Relaxed crystal structures

SmPtAl (Pnma), relaxed in r2SCAN:
{"group": "Pnma", "cell": {"a": 7.05, "b": 4.464, "c": 7.756}, "sites": [["Sm", "4c", 0.0305, 0.25, 0.1808], ["Pt", "4c", 0.2793, 0.25, 0.8853], ["Al", "4c", 0.1432, 0.25, 0.5657]]}

Sm23Mg4Pt7 (P63mc), relaxed in r2SCAN:
{"group": "P6_3mc", "cell": {"a": 9.982, "c": 22.606}, "sites": [["Sm", "6c", 0.207, 0.793, 0.218], ["Sm", "6c", 0.7982, 0.2018, 0.2801], ["Sm", "6c", 0.4611, 0.5389, 0.0825], ["Sm", "6c", 0.7886, 0.2114, 0.988], ["Sm", "6c", 0.8703, 0.1297, 0.1326], ["Sm", "6c", 0.4562, 0.5438, 0.3539], ["Sm", "6c", 0.7927, 0.2073, 0.4441], ["Sm", "2b", "1/3", "2/3", 0.6397], ["Sm", "2a", 0, 0, -0.0055], ["Pt", "6c", 0.5227, 0.4773, 0.2074], ["Pt", "6c", 0.1427, 0.8573, 0.0612], ["Pt", "2b", "1/3", "2/3", 0.8589], ["Mg", "6c", 0.1057, 0.8943, 0.3606], ["Mg", "2a", 0, 0, 0.2478]]}

Sm5Pt2Sb (I4/mcm), relaxed in r2SCAN:
{"group": "I4/mcm", "cell": {"a": 7.985, "c": 13.55}, "sites": [["Sm", "4c", 0, 0, 0], ["Sm", "16l", 0.157, 0.657, 0.1381], ["Sb", "4a", 0, 0, 0.25], ["Pt", "8h", 0.3627, 0.8627, 0]]}

Sm3Sc2Pt3 (P63/mcm), relaxed in r2SCAN:
{"group": "P6_3/mcm", "cell": {"a": 8.422, "c": 5.94}, "sites": [["Sm", "6g", 0.2578, 0, 0.25], ["Sc", "4d", "1/3", "2/3", 0], ["Pt", "6g", 0.5992, 0, 0.25]]}

Ca2Sm3Pt3 (P63/mcm), relaxed in r2SCAN:
{"group": "P6_3/mcm", "cell": {"a": 8.585, "c": 6.197}, "sites": [["Sm", "6g", 0.2541, 0, 0.25], ["Ca", "4d", "1/3", "2/3", 0], ["Pt", "6g", 0.6135, 0, 0.25]]}

Ca4Sm6Pt6H (P-31m), no spin, relaxed in r2SCAN:
{"group": "P-31m", "cell": {"a": 8.587, "c": 6.151}, "sites": [["Sm", "6k", 0.2523, 0, 0.25], ["Ca", "2c", "1/3", "2/3", 0], ["Ca", "2d", "1/3", "2/3", 0.5], ["Pt", "6k", 0.6128, 0, 0.2535], ["H", "1a", 0, 0, 0]]}

Sm5Pt2Bi (I4/mcm), relaxed in r2SCAN:
{"group": "I4/mcm", "cell": {"a": 8.016, "c": 13.739}, "sites": [["Sm", "4c", 0, 0, 0], ["Sm", "16l", 0.1557, 0.6557, 0.1358], ["Bi", "4a", 0, 0, 0.25], ["Pt", "8h", 0.3616, 0.8616, 0]]}

Sm3Y2Pt2Bi (I-42m), relaxed in r2SCAN:
{"group": "I-42m", "cell": {"a": 7.933, "c": 13.749}, "sites": [["Y", "8i", 0.1536, 0.1536, 0.114], ["Sm", "8i", 0.1566, 0.1566, 0.3859], ["Sm", "4d", 0, 0.5, 0.25], ["Bi", "4c", 0, 0.5, 0], ["Pt", "8i", 0.3613, 0.3613, 0.2502]]}

Sm5Pt2Pb (I4/mcm), relaxed in r2SCAN:
{"group": "I4/mcm", "cell": {"a": 7.995, "c": 13.758}, "sites": [["Sm", "4c", 0, 0, 0], ["Sm", "16l", 0.1586, 0.6586, 0.136], ["Pb", "4a", 0, 0, 0.25], ["Pt", "8h", 0.3634, 0.8634, 0]]}

Sm5Pt2In (I4/mcm), relaxed in r2SCAN:
{"group": "I4/mcm", "cell": {"a": 7.975, "c": 13.747}, "sites": [["Sm", "4c", 0, 0, 0], ["Sm", "16l", 0.16, 0.66, 0.1369], ["In", "4a", 0, 0, 0.25], ["Pt", "8h", 0.3642, 0.8642, 0]]}

Sm3Y2Pt2Pb (I-42m), relaxed in r2SCAN:
{"group": "I-42m", "cell": {"a": 7.934, "c": 13.666}, "sites": [["Y", "8i", 0.1562, 0.1562, 0.1135], ["Sm", "8i", 0.1595, 0.1595, 0.3871], ["Sm", "4d", 0, 0.5, 0.25], ["Pb", "4c", 0, 0.5, 0], ["Pt", "8i", 0.3636, 0.3636, 0.2503]]}

Sm3Er2Pt2Pb (I-42m), relaxed in r2SCAN:
{"group": "I-42m", "cell": {"a": 7.907, "c": 13.541}, "sites": [["Er", "8i", 0.1543, 0.1543, 0.1162], ["Sm", "8i", 0.1607, 0.1607, 0.3891], ["Sm", "4d", 0, 0.5, 0.25], ["Pb", "4c", 0, 0.5, 0], ["Pt", "8i", 0.3641, 0.3641, 0.2505]]}

ErPt (Pnma), no spin, relaxed in r2SCAN:
{"group": "Pnma", "cell": {"a": 6.924, "b": 4.459, "c": 5.486}, "sites": [["Er", "4c", 0.1828, 0.25, 0.142], ["Pt", "4c", 0.0437, 0.25, 0.6568]]}

Sm3Y2Pt2Pb (P-42m), relaxed in r2SCAN:
{"group": "P-42m", "cell": {"a": 7.942, "c": 13.695}, "sites": [["Y", "4n", 0.1576, 0.1576, 0.1143], ["Sm", "4n", 0.6595, 0.6595, 0.6148], ["Sm", "4n", 0.1597, 0.1597, 0.384], ["Sm", "4n", 0.66, 0.66, 0.8873], ["Y", "4m", 0, 0.5, 0.2475], ["Pb", "2e", 0.5, 0, 0], ["Pb", "2f", 0.5, 0, 0.5], ["Pt", "4n", 0.3623, 0.3623, 0.2479], ["Pt", "4n", 0.8628, 0.8628, 0.7525]]}

Sm3Y2Pt2Pb (Cmcm), relaxed in r2SCAN:
{"group": "Cmcm", "cell": {"a": 15.15, "b": 8.662, "c": 6.526}, "sites": [["Sm", "4c", 0, 0.2308, 0.25], ["Sm", "8g", 0.1339, 0.8795, 0.25], ["Y", "8e", 0.3279, 0, 0], ["Pb", "4c", 0, 0.608, 0.25], ["Pt", "8g", 0.3008, 0.6972, 0.25]]}
